Relaxed point defects in Si3As2Be (P-4m2)

Each is one defect in a periodic cell, named by the atoms that it adds and removes. Nearby atoms may have rearranged, and its site needn't be the most stable one. Unless it was free, the lattice is the bulk crystal's, which may come from another functional.

One interstitial H atom (As32Be16HSi48, charge +1), loosely relaxed in r2SCAN:
97
Lattice="7.6052 7.6052 0 -7.6052 7.6052 0 0 0 16.0591" pbc="T T T"
Si 0.007 3.808 0.019
Si -7.599 7.598 0.019
Si -3.798 7.6 0.002
Si -0.002 7.602 -0.002
Si 3.787 7.596 0.01
Si -3.797 11.412 0.002
Si -0.002 11.41 -0.001
Si 3.785 11.415 0.01
As 0.003 1.901 1.429
As -3.801 5.706 1.435
As -0.003 5.709 1.435
As 3.804 5.701 1.435
As -3.797 9.506 1.419
As 0.001 9.506 1.418
As 3.808 9.506 1.423
As -0.003 13.302 1.435
Be -1.896 1.901 2.641
Be -1.9 5.705 2.65
Be 1.901 5.706 2.646
Be -5.697 9.506 2.64
Be -1.897 9.506 2.637
Be 1.902 9.506 2.635
Be -1.9 13.307 2.65
Be 1.901 13.306 2.646
As -1.896 3.799 3.841
As 1.904 3.801 3.841
As -5.701 7.605 3.841
As -1.897 7.609 3.842
As 1.904 7.608 3.841
As 5.709 7.607 3.841
As -1.898 11.403 3.843
As 1.904 11.404 3.842
Si -3.795 3.8 5.276
Si 0.005 3.804 5.281
Si -7.6 7.604 5.281
Si -3.797 7.603 5.279
Si 0.004 7.606 5.283
Si 3.809 7.607 5.277
Si -3.798 11.409 5.279
Si 0.004 11.406 5.282
Si 0.004 1.901 6.636
Si -3.792 5.699 6.63
Si 0.001 5.705 6.639
Si 3.814 5.708 6.63
Si -3.792 9.506 6.633
Si 0.003 9.506 6.64
Si 3.807 9.506 6.635
Si 0.001 13.307 6.638
Si -1.896 1.901 8.009
Si -1.9 5.712 8.015
Si 1.914 5.722 7.995
Si -5.694 9.506 7.999
Si -1.896 9.506 8.015
Si 1.909 9.506 8.009
Si -1.9 13.3 8.015
Si 1.913 13.29 7.994
Si 1.941 3.818 9.347
Si -5.663 7.589 9.347
Si -1.904 3.803 9.376
Si -1.891 7.61 9.391
Si 1.91 7.61 9.384
Si 5.701 7.604 9.375
Si -1.892 11.402 9.392
Si 1.91 11.402 9.383
Si 3.808 3.809 10.75
Si 0.034 3.881 10.677
Si -3.796 7.597 10.749
Si 0.011 7.609 10.749
Si 0.011 11.403 10.749
Si 0.034 15.13 10.676
Si -3.797 3.818 10.753
Si 3.808 7.588 10.753
As 0.136 1.9 12.041
H -1.436 1.897 12.193
As -3.798 5.707 12.202
As 0.008 5.712 12.196
As 3.807 5.699 12.202
As -3.845 9.506 12.184
As -0.018 9.506 12.191
As 3.76 9.506 12.187
As 0.008 13.3 12.196
Be -5.699 5.701 13.408
Be -1.898 5.711 13.402
Be 1.906 5.706 13.408
Be -1.924 9.506 13.421
Be 1.866 9.505 13.439
Be -1.897 13.301 13.402
Be -5.699 9.506 13.512
Be 5.541 9.508 13.605
As -1.9 3.836 14.65
As 1.897 3.819 14.638
As -5.71 7.589 14.637
As -1.903 7.604 14.622
As 1.896 7.6 14.623
As 5.706 7.573 14.649
As -1.903 11.408 14.621
As 1.895 11.412 14.623

One interstitial H atom (As32Be16HSi48, charge -1), loosely relaxed in r2SCAN:
97
Lattice="7.6052 7.6052 0 -7.6052 7.6052 0 0 0 16.0591" pbc="T T T"
Si -0.003 7.616 0.002
As -0.007 1.925 1.405
As -3.796 5.709 1.417
As -0.012 5.72 1.433
As 3.801 5.715 1.421
As -3.797 9.526 1.414
As -0.013 9.515 1.43
As 3.801 9.52 1.418
As -0.007 13.31 1.408
Be -1.902 1.906 2.637
Be 1.895 1.93 2.603
Be 1.898 5.719 2.645
Be 5.703 5.721 2.64
Be 1.897 9.514 2.642
Be 1.896 13.302 2.605
Be -1.911 5.753 2.671
Be -1.911 9.48 2.668
As -5.747 7.616 3.733
As -1.895 3.815 3.83
As 1.906 3.812 3.847
As 5.707 7.616 3.85
As -1.895 11.415 3.831
As 1.907 11.417 3.847
As -2.023 7.617 3.92
As 1.881 7.617 3.854
Si -3.783 3.795 5.284
Si -0.002 3.82 5.287
Si 3.821 3.83 5.284
Si -7.556 7.614 5.272
Si -0.059 7.614 5.257
Si 3.797 7.613 5.279
Si -0.001 11.413 5.287
Si -4.141 7.614 5.485
H -5.496 7.616 6.41
Si 0.025 1.915 6.633
Si 0.007 5.726 6.637
Si 3.809 5.723 6.643
Si 0.006 9.504 6.634
Si 3.809 9.505 6.64
Si 0.024 13.316 6.636
Si -3.789 5.654 6.676
Si -3.791 9.575 6.674
Si -1.883 1.913 8.005
Si 1.911 1.938 8.028
Si -1.883 5.702 8.024
Si 1.906 5.718 8.018
Si -1.883 9.529 8.021
Si 1.906 9.516 8.015
Si -1.883 13.32 8.009
Si 1.912 13.293 8.028
Si -1.887 3.806 9.396
Si 1.898 3.828 9.407
Si -5.689 7.616 9.37
Si -1.895 7.617 9.384
Si 1.908 7.618 9.387
Si 5.719 7.617 9.382
Si -1.888 11.425 9.396
Si 1.897 11.403 9.408
Si -7.586 7.615 10.743
Si -3.8 7.614 10.746
Si 3.813 7.613 10.746
Si -3.796 3.806 10.754
Si 0.005 3.819 10.768
Si 3.81 3.821 10.754
Si 0.004 7.613 10.752
Si 0.004 11.414 10.768
As 0.009 1.906 12.194
As -3.802 5.714 12.192
As 0 5.72 12.205
As 3.808 5.72 12.198
As -3.801 9.517 12.189
As 0 9.509 12.201
As 3.808 9.51 12.195
As 0.009 13.325 12.196
Be -1.894 1.908 13.401
Be 1.907 1.912 13.407
Be -5.699 5.716 13.41
Be -1.904 5.721 13.406
Be 1.905 5.719 13.412
Be 5.711 5.72 13.403
Be -1.903 9.512 13.403
Be 1.905 9.514 13.408
As -1.904 3.814 14.602
As 1.9 3.815 14.617
As -5.698 7.618 14.62
As -1.902 7.618 14.62
As 1.901 7.618 14.626
As 5.708 7.617 14.616
As -1.902 11.417 14.602
As 1.901 11.416 14.615
Si 0.003 0.011 16.05
Si -3.799 3.815 16.044
Si -0.01 3.829 16.044
Si 3.808 3.818 16.044
Si -0.008 11.409 16.045
Si -3.799 7.617 16.056
Si 3.807 7.616 16.053
